Relaxed structures: I4/mmm Ca4Bi2O(001) on P42/mnm SnO2(100)

2 cells of Ca4Bi2O(001) on 3 of SnO2(100), with [010] along [010]; the film is strained by +1.8% and +0.6% in the plane and −0.4% along its normal. The learned potential PET-MAD placed the film on the substrate, for up to three pairs of terminations. DFT then relaxed up to 6 Å on each side of the interface, with the rest of the substrate held and the rest of the film rigid, and the same atoms of each slab alone.

The strained slab of I4/mmm Ca4Bi2O(001) alone (12 Bi, 24 Ca and 6 O atoms), relaxed in r2SCAN+rVV10:
42
Lattice="0 4.7519 0 -9.6145 0 0 0 0 34.56" pbc="T T F"
Ca -9.595 3.412 6.566
Ca -4.789 3.413 6.566
Bi -7.191 1.036 6.73
Bi -2.385 1.036 6.73
O -9.595 3.411 9.019
O -4.788 3.411 9.021
Ca -9.595 1.036 9.073
Ca -4.787 1.036 9.074
Ca -7.192 3.412 9.069
Ca -2.385 3.411 9.069
Bi -7.19 1.036 11.389
Bi -2.383 1.036 11.389
Ca -9.594 3.411 11.75
Ca -4.787 3.411 11.75
Ca -7.191 1.035 14.622
Ca -2.383 1.035 14.622
Bi -9.594 3.411 14.982
Bi -4.787 3.411 14.982
Ca -9.595 1.035 17.287
O -7.191 1.035 17.285
Ca -4.788 1.035 17.287
O -2.383 1.035 17.285
Ca -7.189 3.411 17.284
Ca -2.382 3.411 17.284
Bi -9.594 3.412 19.589
Bi -4.787 3.412 19.589
Ca -7.191 1.035 19.949
Ca -2.384 1.035 19.949
Ca -9.594 3.411 22.822
Ca -4.787 3.411 22.822
Bi -7.19 1.035 23.181
Bi -2.383 1.035 23.181
Ca -9.596 1.035 25.48
Ca -4.789 1.035 25.48
O -9.596 3.41 25.543
Ca -7.193 3.412 25.486
O -4.789 3.41 25.543
Ca -2.386 3.412 25.486
Bi -7.196 1.035 27.849
Bi -2.389 1.035 27.849
Ca -9.597 3.411 27.983
Ca -4.79 3.411 27.983
